Relaxed point defects in ZrO2 (Pca21)

Each is one defect in a periodic cell, named by the atoms that it adds and removes. Nearby atoms may have rearranged, and its site needn't be the most stable one. Unless it was free, the lattice is the bulk crystal's, which may come from another functional.

Ti in place of one Zr atom (O64TiZr31, charge -2, atomic moments summing to 1.7 μB), loosely relaxed in r2SCAN:
96
Lattice="10.5737 0 0 5.2868 -10.1458 0 5.2868 0 -10.1966" pbc="T T T"
Zr 10.729 -3.868 -10.193
Zr 16.032 -3.9 -10.191
Ti 10.805 -8.966 -10.146
O 14.617 -9.956 -8.931
O 19.868 -9.948 -8.91
O 12.003 -5.257 -8.914
O 17.285 -5.272 -8.912
O 9.364 -4.886 -8.912
O 14.644 -4.884 -8.912
O 6.696 -0.259 -8.86
O 11.966 -0.205 -8.93
O 16.566 -7.967 -8.376
O 13.937 -7.271 -8.392
O 5.984 -2.901 -8.358
O 11.283 -2.886 -8.357
O 8.643 -2.207 -8.365
O 13.929 -2.2 -8.373
O 11.312 -7.941 -8.336
O 8.629 -7.245 -8.344
Zr 13.02 -8.96 -7.667
Zr 18.351 -8.982 -7.68
Zr 15.7 -6.261 -7.664
Zr 7.761 -3.896 -7.651
Zr 13.06 -3.888 -7.651
Zr 10.395 -1.18 -7.667
Zr 5.116 -1.148 -7.682
Zr 10.419 -6.272 -7.648
O 9.153 -9.952 -6.364
O 14.437 -9.964 -6.383
O 6.494 -5.265 -6.361
O 11.793 -5.258 -6.36
O 9.139 -4.881 -6.355
O 14.434 -4.886 -6.364
O 11.801 -0.203 -6.384
O 6.496 -0.187 -6.342
O 7.233 -7.956 -5.842
O 12.515 -7.956 -5.807
O 9.876 -7.259 -5.808
O 15.148 -7.268 -5.846
O 7.227 -2.885 -5.814
O 12.516 -2.886 -5.812
O 4.577 -2.194 -5.816
O 9.874 -2.188 -5.829
Zr 10.74 -8.958 -5.084
Zr 16.034 -8.964 -5.133
Zr 8.088 -6.263 -5.091
Zr 13.39 -6.259 -5.094
Zr 5.45 -3.889 -5.088
Zr 10.734 -3.884 -5.093
Zr 8.099 -1.18 -5.104
Zr 13.39 -1.181 -5.1
O 9.365 -9.972 -3.822
O 14.658 -9.95 -3.839
O 12.008 -5.257 -3.818
O 6.741 -5.238 -3.812
O 9.373 -4.888 -3.814
O 14.655 -4.897 -3.806
O 6.729 -0.186 -3.808
O 11.993 -0.18 -3.834
O 11.281 -7.957 -3.263
O 6.001 -7.926 -3.348
O 8.653 -7.271 -3.287
O 13.917 -7.27 -3.282
O 5.994 -2.868 -3.272
O 11.284 -2.878 -3.264
O 3.352 -2.194 -3.271
O 8.648 -2.195 -3.291
Zr 10.412 -6.261 -2.55
Zr 7.726 -8.95 -2.528
Zr 13.077 -8.972 -2.54
Zr 5.122 -6.297 -2.495
Zr 7.774 -3.873 -2.547
Zr 13.052 -3.889 -2.541
Zr 5.123 -1.172 -2.546
Zr 10.428 -1.149 -2.526
O 14.395 -10.026 -1.32
O 9.16 -9.936 -1.276
O 11.794 -5.271 -1.274
O 6.493 -5.225 -1.264
O 3.862 -4.857 -1.26
O 9.141 -4.889 -1.272
O 1.291 -0.26 -1.283
O 6.491 -0.182 -1.269
O 7.228 -7.898 -0.805
O 12.5 -7.973 -0.714
O 9.875 -7.253 -0.725
O 4.541 -7.247 -0.745
O 1.943 -2.904 -0.705
O 7.214 -2.866 -0.726
O 4.57 -2.176 -0.723
O 9.868 -2.213 -0.722
Zr 10.722 -8.961 -0.012
Zr 8.072 -6.264 -0.013
Zr 13.42 -6.284 -0.008
Zr 2.778 -1.153 -0.009
Zr 8.111 -1.16 -0.005

Ti in place of one Zr atom (O64TiZr31, charge -1, atomic moments summing to 0.9 μB), loosely relaxed in r2SCAN:
96
Lattice="10.5737 0 0 5.2868 -10.1458 0 5.2868 0 -10.1966" pbc="T T T"
Ti 10.794 -8.922 -10.158
Zr 13.358 -6.275 -10.19
Zr 18.692 -6.295 -10.184
Zr 10.734 -3.881 -10.194
O 19.923 -9.925 -8.954
O 14.633 -9.959 -8.927
O 17.293 -5.262 -8.911
O 12.016 -5.242 -8.908
O 9.37 -4.884 -8.905
O 14.651 -4.885 -8.907
O 6.707 -0.167 -8.92
O 11.99 -0.192 -8.925
O 16.572 -7.958 -8.377
O 11.304 -7.922 -8.384
O 13.94 -7.262 -8.369
O 6.001 -2.869 -8.379
O 11.287 -2.876 -8.371
O 8.636 -2.191 -8.37
O 13.93 -2.176 -8.372
O 8.627 -7.239 -8.331
Zr 13.033 -8.953 -7.665
Zr 18.358 -8.97 -7.677
Zr 10.405 -1.179 -7.661
Zr 5.124 -1.141 -7.696
Zr 10.423 -6.268 -7.646
Zr 15.708 -6.26 -7.649
Zr 7.769 -3.889 -7.646
Zr 13.063 -3.875 -7.644
O 9.152 -9.954 -6.38
O 14.435 -9.957 -6.381
O 6.494 -5.256 -6.358
O 11.789 -5.253 -6.36
O 9.138 -4.883 -6.351
O 14.43 -4.885 -6.358
O 6.502 -0.185 -6.37
O 11.799 -0.193 -6.377
O 7.226 -7.957 -5.835
O 12.506 -7.949 -5.826
O 9.872 -7.261 -5.807
O 15.15 -7.267 -5.828
O 7.223 -2.884 -5.818
O 12.509 -2.881 -5.816
O 4.579 -2.189 -5.834
O 9.87 -2.19 -5.834
Zr 10.735 -8.966 -5.095
Zr 16.029 -8.965 -5.117
Zr 8.086 -6.266 -5.091
Zr 13.384 -6.257 -5.094
Zr 5.446 -3.879 -5.091
Zr 10.731 -3.884 -5.088
Zr 8.097 -1.184 -5.106
Zr 13.39 -1.184 -5.106
O 9.36 -9.972 -3.824
O 14.653 -9.96 -3.84
O 6.724 -5.256 -3.805
O 12.007 -5.261 -3.814
O 9.367 -4.899 -3.808
O 14.657 -4.903 -3.803
O 6.722 -0.189 -3.819
O 11.998 -0.188 -3.819
O 11.279 -7.961 -3.274
O 5.998 -7.944 -3.308
O 8.635 -7.276 -3.267
O 13.921 -7.271 -3.27
O 5.996 -2.881 -3.271
O 11.283 -2.885 -3.263
O 3.354 -2.206 -3.284
O 8.647 -2.205 -3.295
Zr 7.735 -8.965 -2.523
Zr 13.07 -8.976 -2.541
Zr 5.122 -6.289 -2.513
Zr 10.41 -6.269 -2.543
Zr 7.774 -3.882 -2.543
Zr 13.053 -3.896 -2.539
Zr 5.121 -1.188 -2.549
Zr 10.415 -1.16 -2.523
O 9.142 -9.965 -1.275
O 14.394 -10.013 -1.32
O 6.493 -5.265 -1.255
O 11.785 -5.272 -1.266
O 3.856 -4.912 -1.255
O 9.133 -4.902 -1.26
O 1.225 -0.206 -1.256
O 6.48 -0.187 -1.272
O 7.218 -7.966 -0.724
O 12.497 -7.966 -0.718
O 4.564 -7.324 -0.695
O 9.857 -7.269 -0.723
O 1.939 -2.897 -0.721
O 7.215 -2.875 -0.728
O 4.562 -2.2 -0.732
O 9.859 -2.218 -0.727
Zr 10.727 -8.966 -0.007
Zr 10.739 -3.898 0.001
Zr 2.773 -1.169 -0.009
Zr 8.111 -1.159 -0.015

Ti in place of one Zr atom (O128TiZr63), relaxed in r2SCAN:
192
Lattice="0 10.1458 10.1966 0 10.1458 -10.1966 -10.5737 10.1458 0" pbc="T T T"
O -1.152 10.397 -8.988
O -3.854 15.026 -8.92
O -6.502 15.403 -8.914
O -9.14 20.117 -8.914
O -7.223 18.104 -8.37
O -1.954 13.055 -8.335
Zr -0.153 8.996 -7.689
Zr -2.796 11.335 -7.659
Zr -5.452 14.032 -7.645
Zr -8.093 16.404 -7.646
O -1.424 10.334 -6.395
O -4.073 15.033 -6.368
O -6.719 15.401 -6.362
O -9.357 20.109 -6.374
O -8.659 22.499 -5.859
O -0.706 7.959 -5.834
O -3.354 12.333 -5.823
O -5.999 13.026 -5.815
O -0.708 13.021 -5.832
O -8.639 17.407 -5.818
O -3.352 17.408 -5.825
O -5.996 18.099 -5.823
Zr -2.475 8.961 -5.111
Zr -5.125 11.324 -5.096
Zr -7.774 14.03 -5.092
Zr -2.483 14.031 -5.104
Zr -10.419 16.413 -5.099
Zr -5.125 16.4 -5.098
Zr -7.768 19.107 -5.105
Zr -10.412 21.473 -5.106
O -1.205 5.249 -3.805
O -3.857 9.953 -3.82
O -6.503 10.332 -3.811
O -1.217 10.326 -3.83
O -9.152 15.026 -3.807
O -3.858 15.03 -3.817
O -6.503 15.4 -3.815
O -1.216 15.4 -3.817
O -9.148 20.103 -3.822
O -3.861 20.102 -3.82
O -6.506 20.475 -3.82
O -9.147 25.177 -3.818
O -1.933 7.939 -3.283
O -4.58 12.335 -3.272
O -7.234 13.027 -3.254
O -1.934 13.02 -3.279
O -9.864 17.407 -3.27
O -4.582 17.409 -3.274
O -7.226 18.094 -3.276
O -1.936 18.102 -3.28
O -9.864 22.481 -3.281
O -7.227 23.169 -3.28
Zr -0.148 3.872 -2.55
Zr -0.167 8.955 -2.556
Zr -2.809 11.327 -2.556
Zr -0.164 14.032 -2.552
Zr -5.453 19.106 -2.553
Zr -8.095 21.473 -2.551
Zr -2.797 6.242 -2.539
Zr -5.452 8.955 -2.548
Zr -8.114 11.335 -2.52
Zr -5.453 14.031 -2.547
Zr -8.091 16.399 -2.549
Zr -2.805 16.408 -2.548
O -1.424 5.179 -1.253
O -4.078 9.959 -1.268
O -6.734 10.323 -1.264
O -1.432 10.322 -1.275
O -9.364 15.008 -1.258
O -4.078 15.031 -1.264
O -6.721 15.397 -1.264
O -1.432 15.399 -1.267
O -9.366 20.099 -1.269
O -4.093 20.112 -1.271
O -6.725 20.474 -1.267
O -9.362 25.182 -1.268
O -0.672 2.734 -0.669
O -3.345 7.252 -0.722
O -0.718 7.929 -0.737
O -5.995 7.954 -0.718
O -8.672 12.315 -0.675
O -3.355 12.338 -0.726
O -6.013 13.011 -0.725
O -0.713 13.024 -0.725
O -8.641 17.4 -0.723
O -3.357 17.419 -0.729
O -6.004 18.096 -0.727
O -0.717 18.087 -0.728
O -8.644 22.482 -0.726
O -3.355 22.482 -0.72
O -6.003 23.17 -0.726
O -8.649 27.581 -0.741
Zr -2.489 3.861 0.026
Zr -5.129 6.256 -0.004
Zr -7.786 8.975 0.009
Zr -2.483 8.955 -0.004
Zr -5.123 11.328 0.001
Ti -10.366 11.387 0.032
Zr -7.774 14.025 0.009
Zr -2.485 14.035 0.001
Zr -10.41 16.393 0.002
Zr -5.123 16.405 0
Zr -7.772 19.102 0
Zr -2.47 19.132 -0.016
Zr -10.414 21.474 -0.002
Zr -5.132 21.475 -0.001
Zr -7.772 24.18 -0.002
Zr -10.412 26.552 -0.002
O -1.202 5.25 1.286
O -3.856 9.958 1.28
O -6.497 10.335 1.283
O -1.216 10.326 1.275
O -9.142 15.031 1.287
O -3.852 15.041 1.286
O -6.499 15.402 1.284
O -1.215 15.414 1.286
O -9.146 20.105 1.283
O -3.846 20.115 1.279
O -6.499 20.474 1.281
O -9.145 25.18 1.284
O -9.883 12.325 1.742
O -4.576 7.26 1.825
O -1.931 7.948 1.819
O -4.576 12.341 1.822
O -7.225 13.031 1.832
O -1.933 13.028 1.826
O -9.863 17.41 1.821
O -4.573 17.414 1.828
O -7.219 18.098 1.825
O -1.929 18.136 1.825
O -9.867 22.482 1.826
O -4.578 22.487 1.821
O -7.223 23.171 1.825
O -9.858 27.567 1.818
Zr -0.154 3.878 2.546
Zr -2.801 6.254 2.549
Zr -5.445 8.959 2.548
Zr -0.161 8.96 2.547
Zr -8.093 11.325 2.532
Zr -2.804 11.33 2.547
Zr -2.797 16.421 2.548
Zr -8.091 21.475 2.549
Zr -5.444 14.039 2.553
Zr -0.161 14.036 2.551
Zr -8.091 16.404 2.553
Zr -5.444 19.108 2.551
O -1.426 5.256 3.829
O -4.072 9.963 3.828
O -6.718 10.333 3.823
O -1.426 10.332 3.823
O -9.363 15.036 3.831
O -4.069 15.037 3.834
O -6.714 15.407 3.833
O -1.43 15.407 3.835
O -9.358 20.103 3.839
O -4.067 20.105 3.826
O -6.713 20.477 3.831
O -9.363 25.182 3.836
O -0.711 7.954 4.367
O -3.352 12.34 4.375
O -5.998 13.029 4.376
O -0.711 13.026 4.377
O -8.637 17.413 4.378
O -3.352 17.413 4.373
O -5.994 18.101 4.379
O -8.639 22.482 4.37
Zr -2.48 8.962 5.095
Zr -5.127 11.331 5.098
Zr -7.772 14.035 5.092
Zr -2.48 14.035 5.103
Zr -10.414 16.409 5.104
Zr -5.122 16.404 5.103
Zr -7.767 19.111 5.105
Zr -10.411 21.475 5.096
O -1.215 10.335 6.367
O -3.853 15.031 6.385
O -6.502 15.401 6.378
O -9.143 20.103 6.408
O -4.582 12.339 6.921
O -1.925 13.028 6.942
O -9.869 17.415 6.927
O -4.572 17.401 6.934
O -7.215 18.095 6.92
O -9.859 22.491 6.907
Zr -2.799 11.321 7.649
Zr -5.45 14.031 7.647
Zr -8.099 16.405 7.641
Zr -0.168 8.986 7.672
O -1.462 10.305 8.9
O -4.077 15.026 8.933
O -6.722 15.406 8.929
O -9.436 20.186 8.986

Ti in place of one Zr atom (O128TiZr63, charge +2), relaxed in r2SCAN:
192
Lattice="0 10.1458 10.1966 0 10.1458 -10.1966 -10.5737 10.1458 0" pbc="T T T"
O -1.151 10.286 -8.913
O -3.888 15.069 -8.881
O -6.506 15.402 -8.911
O -9.161 20.067 -8.935
O -1.879 12.983 -8.47
O -7.222 18.096 -8.396
Zr -8.086 16.391 -7.658
Zr -0.152 8.893 -7.597
Zr -2.793 11.338 -7.633
Zr -5.465 14.035 -7.635
O -1.436 10.31 -6.374
O -4.079 15.04 -6.357
O -6.722 15.397 -6.361
O -9.352 20.104 -6.379
O -3.367 12.347 -5.858
O -0.733 12.992 -5.873
O -8.658 22.5 -5.865
O -0.715 7.948 -5.805
O -6.002 13.019 -5.834
O -8.646 17.422 -5.844
O -3.345 17.41 -5.799
O -5.997 18.097 -5.831
Zr -2.497 8.954 -5.091
Zr -5.126 11.327 -5.109
Zr -7.769 14.009 -5.117
Zr -2.489 14.037 -5.103
Zr -10.396 16.403 -5.12
Zr -5.132 16.405 -5.089
Zr -7.759 19.114 -5.108
Zr -10.415 21.464 -5.108
O -1.192 5.279 -3.814
O -3.868 9.959 -3.819
O -6.515 10.333 -3.832
O -1.219 10.321 -3.823
O -9.132 15.046 -3.84
O -3.863 15.024 -3.813
O -6.504 15.39 -3.815
O -1.22 15.395 -3.824
O -9.143 20.103 -3.83
O -3.843 20.107 -3.813
O -6.488 20.481 -3.823
O -9.145 25.174 -3.826
O -1.94 7.937 -3.27
O -4.578 12.336 -3.288
O -7.215 13.007 -3.29
O -1.932 13.011 -3.296
O -9.845 17.41 -3.286
O -4.573 17.408 -3.265
O -7.202 18.114 -3.277
O -9.856 22.484 -3.3
O -7.203 23.163 -3.282
O -1.924 18.11 -3.249
Zr -0.06 3.916 -2.663
Zr -5.442 8.953 -2.571
Zr -0.164 8.951 -2.563
Zr -8.083 11.292 -2.626
Zr -5.452 14.028 -2.558
Zr -0.162 14.021 -2.556
Zr -8.074 16.435 -2.556
Zr -2.802 16.396 -2.559
Zr -5.428 19.122 -2.551
Zr -8.087 21.469 -2.558
Zr -2.781 6.236 -2.518
Zr -2.808 11.328 -2.549
O -1.393 4.998 -1.25
O -4.086 9.949 -1.268
O -1.436 10.306 -1.269
O -6.75 10.351 -1.28
O -4.074 15.017 -1.262
O -9.321 15.05 -1.292
O -6.675 15.444 -1.268
O -1.428 15.4 -1.271
O -9.359 20.089 -1.276
O -4.033 20.121 -1.265
O -6.697 20.486 -1.275
O -9.36 25.169 -1.278
O -0.736 7.877 -0.769
O -8.917 12.471 -0.754
O -10.382 12.689 -0.832
O -6.153 12.974 -0.755
O -3.328 7.222 -0.698
O -5.986 7.972 -0.738
O -3.406 12.353 -0.743
O -0.731 13.004 -0.745
O -8.625 17.403 -0.71
O -3.337 17.408 -0.729
O -5.976 18.119 -0.72
O -0.698 18.103 -0.71
O -8.637 22.477 -0.737
O -3.226 22.51 -0.732
O -5.958 23.17 -0.725
O -8.646 27.559 -0.742
Zr -5.154 6.281 0.009
Zr -7.751 8.939 -0.023
Zr -2.489 8.954 -0.001
Zr -5.137 11.324 -0.004
Zr -2.484 14.031 -0.002
Zr -7.715 14.166 0.027
Zr -10.407 16.385 0.004
Zr -5.095 16.426 -0.008
Zr -7.753 19.109 -0.006
Zr -2.467 19.095 0
Zr -10.41 21.467 -0.009
Zr -5.092 21.477 -0.002
Zr -7.764 24.169 -0.011
Zr -10.412 26.526 -0.01
Zr -2.613 3.951 0.094
Ti -10.388 11.016 0.182
O -1.23 5.247 1.284
O -3.867 9.965 1.272
O -6.522 10.336 1.271
O -1.213 10.318 1.272
O -9.159 15.016 1.287
O -3.863 15.03 1.289
O -6.509 15.422 1.274
O -1.216 15.396 1.277
O -9.136 20.098 1.272
O -3.812 20.128 1.289
O -6.464 20.48 1.268
O -9.141 25.165 1.267
O -4.577 7.282 1.832
O -1.93 7.96 1.822
O -9.891 12.238 1.762
O -4.588 12.339 1.813
O -7.238 13.039 1.802
O -1.934 13.017 1.816
O -9.869 17.4 1.812
O -4.564 17.416 1.817
O -7.22 18.11 1.84
O -1.932 18.096 1.836
O -9.862 22.473 1.812
O -4.527 22.53 1.785
O -7.206 23.162 1.812
O -9.866 27.525 1.829
Zr -0.147 3.845 2.532
Zr -5.453 8.973 2.55
Zr -0.155 8.96 2.545
Zr -8.091 11.344 2.545
Zr -2.803 11.325 2.543
Zr -0.157 14.023 2.539
Zr -5.435 19.104 2.547
Zr -8.081 21.466 2.53
Zr -2.796 6.293 2.586
Zr -5.442 14.03 2.561
Zr -8.1 16.417 2.565
Zr -2.802 16.392 2.553
O -1.426 5.232 3.822
O -4.065 9.96 3.831
O -6.713 10.338 3.826
O -1.421 10.33 3.829
O -9.366 15.025 3.823
O -4.065 15.023 3.845
O -6.713 15.402 3.826
O -1.424 15.396 3.834
O -9.346 20.087 3.828
O -4.071 20.11 3.83
O -6.707 20.469 3.819
O -9.352 25.17 3.819
O -8.632 22.469 4.33
O -0.715 7.939 4.362
O -3.339 12.341 4.373
O -5.995 13.019 4.366
O -0.701 13.027 4.374
O -8.643 17.398 4.373
O -3.354 17.407 4.37
O -5.988 18.093 4.379
Zr -2.468 8.967 5.109
Zr -5.109 11.332 5.103
Zr -7.766 14.035 5.093
Zr -2.467 14.026 5.11
Zr -10.419 16.39 5.094
Zr -5.112 16.398 5.108
Zr -7.757 19.089 5.077
Zr -10.403 21.467 5.071
O -1.19 10.327 6.395
O -3.827 15.027 6.405
O -6.492 15.398 6.377
O -9.136 20.082 6.387
O -9.778 22.508 6.811
O -4.525 12.347 6.926
O -9.865 17.409 6.922
O -4.549 17.398 6.94
O -7.207 18.093 6.916
O -1.834 13.009 6.957
Zr -2.758 11.326 7.649
Zr -5.441 14.029 7.643
Zr -8.095 16.394 7.634
Zr -0.152 8.957 7.669
O -6.724 15.405 8.929
O -1.37 10.371 8.996
O -4.101 15.048 8.956
O -9.365 20.153 8.979

Ti in place of one Zr atom (O64TiZr31, charge +2), loosely relaxed in HSE06:
96
Lattice="10.5737 0 0 5.2868 -10.1458 0 5.2868 0 -10.1966" pbc="T T T"
Zr 16.024 -8.945 -10.186
Zr 13.418 -6.132 -10.15
Zr 10.727 -3.904 -10.177
Zr 16.001 -3.832 -10.182
Zr 13.366 -1.182 -10.185
Zr 18.508 -6.188 -10.096
Ti 10.773 -9.279 -9.995
O 14.666 -9.965 -8.925
O 20.013 -10.006 -8.923
O 11.979 -5.258 -8.896
O 17.254 -5.202 -8.874
O 9.336 -4.895 -8.902
O 14.623 -4.879 -8.907
O 6.715 -0.2 -8.931
O 12.033 -0.133 -8.905
O 8.689 -7.313 -8.497
O 11.256 -8.05 -8.438
O 16.595 -7.87 -8.448
O 13.914 -7.268 -8.406
O 5.996 -2.862 -8.366
O 11.278 -2.858 -8.406
O 8.643 -2.185 -8.389
O 13.914 -2.196 -8.368
Zr 10.406 -6.302 -7.658
Zr 13.042 -8.938 -7.636
Zr 18.34 -8.935 -7.632
Zr 15.665 -6.253 -7.604
Zr 13.015 -3.866 -7.61
Zr 7.774 -3.848 -7.6
Zr 5.114 -1.231 -7.581
Zr 10.405 -1.183 -7.627
O 9.109 -9.98 -6.37
O 14.409 -9.964 -6.363
O 6.47 -5.235 -6.35
O 9.115 -4.922 -6.36
O 6.484 -0.168 -6.362
O 11.763 -0.167 -6.354
O 11.747 -5.252 -6.349
O 14.39 -4.898 -6.35
O 12.472 -7.916 -5.867
O 17.752 -7.915 -5.912
O 9.817 -7.309 -5.889
O 15.11 -7.278 -5.847
O 12.466 -2.863 -5.837
O 7.191 -2.847 -5.829
O 4.538 -2.206 -5.817
O 9.83 -2.218 -5.845
Zr 10.734 -8.954 -5.095
Zr 16.006 -8.952 -5.101
Zr 8.085 -6.273 -5.099
Zr 13.357 -6.258 -5.071
Zr 5.441 -3.875 -5.093
Zr 10.72 -3.887 -5.074
Zr 8.092 -1.169 -5.082
Zr 13.358 -1.198 -5.091
O 9.346 -9.965 -3.818
O 14.657 -9.962 -3.8
O 6.716 -5.236 -3.817
O 12.018 -5.245 -3.787
O 9.359 -4.909 -3.804
O 14.658 -4.874 -3.809
O 6.715 -0.167 -3.812
O 12.003 -0.184 -3.795
O 6.094 -7.902 -3.403
O 11.323 -7.915 -3.31
O 8.667 -7.306 -3.316
O 14.019 -7.293 -3.255
O 6.013 -2.858 -3.291
O 11.302 -2.868 -3.26
O 3.354 -2.211 -3.282
O 8.661 -2.182 -3.271
Zr 5.207 -6.224 -2.65
Zr 7.775 -8.996 -2.609
Zr 5.12 -1.191 -2.553
Zr 13.07 -8.953 -2.537
Zr 10.398 -6.264 -2.544
Zr 7.767 -3.852 -2.539
Zr 13.053 -3.896 -2.522
Zr 10.408 -1.167 -2.52
O 9.106 -9.965 -1.269
O 6.512 -5.223 -1.275
O 9.145 -4.849 -1.251
O 6.481 -0.16 -1.258
O 14.449 -9.911 -1.202
O 11.726 -5.239 -1.23
O 3.86 -5.147 -1.246
O 1.195 -0.146 -1.199
O 12.544 -7.892 -0.762
O 6.951 -7.818 -0.764
O 5.512 -7.621 -0.835
O 9.722 -7.315 -0.768
O 4.543 -2.26 -0.778
O 1.936 -2.899 -0.719
O 7.206 -2.857 -0.73
O 9.855 -2.162 -0.722
Zr 2.834 -1.209 -0.006

Ti in place of one Zr atom (O64TiZr31), loosely relaxed in HSE06:
96
Lattice="10.5737 0 0 5.2868 -10.1458 0 5.2868 0 -10.1966" pbc="T T T"
Zr 16.014 -8.955 -10.183
Zr 13.373 -6.263 -10.174
Zr 10.74 -3.885 -10.181
Zr 16.016 -3.885 -10.189
Zr 8.067 -1.188 -10.168
Ti 10.811 -8.865 -10.13
Zr 18.65 -6.289 -10.149
O 20.029 -9.905 -9.006
O 14.676 -9.979 -8.913
O 12.034 -5.238 -8.894
O 17.316 -5.243 -8.908
O 9.393 -4.903 -8.902
O 14.67 -4.893 -8.896
O 6.755 -0.161 -8.895
O 12.044 -0.157 -8.909
O 11.284 -7.947 -8.46
O 16.588 -7.926 -8.399
O 13.942 -7.279 -8.385
O 6.029 -2.85 -8.405
O 11.314 -2.853 -8.401
O 8.667 -2.212 -8.394
O 13.957 -2.171 -8.391
O 8.639 -7.245 -8.345
Zr 5.143 -1.148 -7.689
Zr 13.066 -8.962 -7.643
Zr 18.359 -8.946 -7.648
Zr 10.425 -6.255 -7.629
Zr 15.701 -6.262 -7.625
Zr 7.775 -3.881 -7.629
Zr 13.069 -3.862 -7.632
Zr 10.427 -1.186 -7.637
O 9.14 -9.969 -6.398
O 14.423 -9.973 -6.373
O 6.48 -5.242 -6.356
O 11.771 -5.231 -6.352
O 9.129 -4.906 -6.357
O 6.492 -0.168 -6.365
O 11.785 -0.174 -6.353
O 14.409 -4.9 -6.349
O 12.482 -7.922 -5.87
O 4.57 -2.199 -5.857
O 9.858 -2.21 -5.856
O 7.21 -7.94 -5.846
O 9.853 -7.285 -5.84
O 15.137 -7.286 -5.837
O 7.214 -2.87 -5.839
O 12.496 -2.856 -5.844
Zr 10.734 -8.963 -5.088
Zr 16.026 -8.963 -5.092
Zr 8.088 -6.267 -5.084
Zr 13.377 -6.265 -5.082
Zr 5.44 -3.869 -5.09
Zr 10.735 -3.874 -5.071
Zr 8.099 -1.191 -5.092
Zr 13.39 -1.185 -5.095
O 9.372 -9.982 -3.822
O 14.667 -9.977 -3.836
O 6.728 -5.253 -3.802
O 12.026 -5.249 -3.806
O 9.378 -4.914 -3.808
O 14.672 -4.91 -3.8
O 6.731 -0.181 -3.818
O 12.023 -0.186 -3.778
O 6.011 -7.933 -3.304
O 11.289 -7.936 -3.306
O 8.636 -7.289 -3.275
O 13.948 -7.29 -3.275
O 6.011 -2.866 -3.295
O 11.301 -2.87 -3.281
O 3.371 -2.232 -3.313
O 8.662 -2.226 -3.314
Zr 7.733 -8.953 -2.504
Zr 13.053 -8.976 -2.544
Zr 5.138 -6.274 -2.546
Zr 10.407 -6.271 -2.536
Zr 7.774 -3.881 -2.538
Zr 13.053 -3.897 -2.533
Zr 5.11 -1.201 -2.542
Zr 10.401 -1.166 -2.515
O 14.319 -10.061 -1.336
O 9.079 -10.005 -1.264
O 11.757 -5.246 -1.255
O 9.117 -4.911 -1.255
O 6.43 -0.165 -1.26
O 6.474 -5.269 -1.248
O 3.834 -4.997 -1.248
O 1.093 -0.075 -1.195
O 1.914 -2.851 -0.759
O 7.2 -2.866 -0.754
O 4.543 -2.244 -0.76
O 9.844 -2.232 -0.75
O 7.19 -7.954 -0.684
O 12.495 -7.935 -0.744
O 4.62 -7.451 -0.672
O 9.833 -7.298 -0.748
Zr 8.097 -1.179 -0.008

Ti in place of one Zr atom (O64TiZr31, charge -1, atomic moments summing to 0.9 μB), relaxed in HSE06:
96
Lattice="10.5737 0 0 5.2868 -10.1458 0 5.2868 0 -10.1966" pbc="T T T"
Zr 16.016 -8.962 -10.194
Zr 13.364 -6.276 -10.183
Zr 18.696 -6.295 -10.18
Zr 10.736 -3.878 -10.185
Zr 16.029 -3.896 -10.184
Ti 10.798 -8.922 -10.144
O 14.641 -9.968 -8.924
O 19.926 -9.946 -8.949
O 12.025 -5.232 -8.907
O 17.306 -5.25 -8.908
O 9.38 -4.895 -8.905
O 14.663 -4.894 -8.903
O 6.714 -0.157 -8.915
O 11.997 -0.182 -8.924
O 11.318 -7.91 -8.373
O 16.582 -7.945 -8.389
O 8.641 -7.257 -8.35
O 13.95 -7.275 -8.383
O 6.01 -2.855 -8.391
O 11.295 -2.864 -8.382
O 8.645 -2.203 -8.384
O 13.941 -2.194 -8.384
Zr 18.353 -8.969 -7.666
Zr 10.401 -1.181 -7.652
Zr 5.119 -1.148 -7.682
Zr 13.034 -8.949 -7.65
Zr 10.419 -6.268 -7.634
Zr 15.705 -6.261 -7.641
Zr 7.766 -3.885 -7.638
Zr 13.06 -3.876 -7.636
O 9.141 -9.966 -6.376
O 14.425 -9.97 -6.376
O 6.485 -5.245 -6.357
O 11.778 -5.242 -6.356
O 14.42 -4.897 -6.356
O 6.491 -0.174 -6.368
O 11.789 -0.182 -6.376
O 9.127 -4.892 -6.349
O 7.218 -7.944 -5.846
O 12.502 -7.94 -5.828
O 9.863 -7.274 -5.818
O 15.144 -7.279 -5.839
O 7.212 -2.871 -5.831
O 12.5 -2.869 -5.83
O 4.57 -2.203 -5.845
O 9.86 -2.205 -5.846
Zr 10.74 -8.96 -5.085
Zr 16.034 -8.963 -5.107
Zr 8.091 -6.267 -5.082
Zr 13.389 -6.261 -5.083
Zr 5.448 -3.881 -5.082
Zr 10.735 -3.882 -5.079
Zr 8.103 -1.189 -5.094
Zr 13.393 -1.188 -5.096
O 9.373 -9.983 -3.822
O 14.666 -9.972 -3.835
O 6.739 -5.243 -3.805
O 12.019 -5.25 -3.812
O 9.379 -4.908 -3.806
O 14.667 -4.914 -3.8
O 6.734 -0.179 -3.818
O 12.012 -0.177 -3.822
O 6.005 -7.936 -3.312
O 11.286 -7.947 -3.284
O 8.644 -7.287 -3.28
O 13.931 -7.286 -3.284
O 6.005 -2.867 -3.285
O 11.294 -2.871 -3.277
O 3.364 -2.217 -3.295
O 8.656 -2.219 -3.306
Zr 7.732 -8.963 -2.516
Zr 13.063 -8.973 -2.535
Zr 5.117 -6.295 -2.501
Zr 10.405 -6.271 -2.535
Zr 7.769 -3.881 -2.535
Zr 13.05 -3.892 -2.533
Zr 5.118 -1.189 -2.541
Zr 10.417 -1.163 -2.516
O 9.132 -9.973 -1.271
O 14.375 -10.032 -1.321
O 6.481 -5.251 -1.253
O 11.773 -5.257 -1.265
O 3.844 -4.914 -1.255
O 9.122 -4.91 -1.259
O 1.222 -0.196 -1.259
O 6.469 -0.175 -1.269
O 12.485 -7.953 -0.733
O 7.211 -7.946 -0.737
O 4.549 -7.324 -0.716
O 9.849 -7.28 -0.734
O 1.927 -2.882 -0.734
O 7.202 -2.864 -0.742
O 4.553 -2.209 -0.743
O 9.851 -2.229 -0.738
Zr 2.777 -1.171 -0.001
Zr 8.107 -1.169 -0.004
